Relaxed crystal structures

SrPtO3 (Pm-3m), relaxed in r2SCAN:
{"group": "Pm-3m", "cell": {"a": 3.99}, "sites": [["Sr", "1a", 0, 0, 0], ["Pt", "1b", 0.5, 0.5, 0.5], ["O", "3c", 0, 0.5, 0.5]]}

BaNiO3 (Pm-3m), relaxed in r2SCAN:
{"group": "Pm-3m", "cell": {"a": 3.916}, "sites": [["Ba", "1a", 0, 0, 0], ["Ni", "1b", 0.5, 0.5, 0.5], ["O", "3c", 0, 0.5, 0.5]]}

SrNiO3 (P63mc), relaxed in r2SCAN:
{"group": "P6_3mc", "cell": {"a": 5.385, "c": 4.767}, "sites": [["Sr", "2b", "1/3", "2/3", 0], ["Ni", "2a", 0, 0, 0.1879], ["O", "6c", 0.1531, 0.8469, 0.4363]]}

SrPtO3 (P63mc), relaxed in r2SCAN:
{"group": "P6_3mc", "cell": {"a": 5.498, "c": 5.543}, "sites": [["Sr", "2b", "1/3", "2/3", 0], ["Pt", "2a", 0, 0, 0.0983], ["O", "6c", 0.1552, 0.8448, 0.346]]}
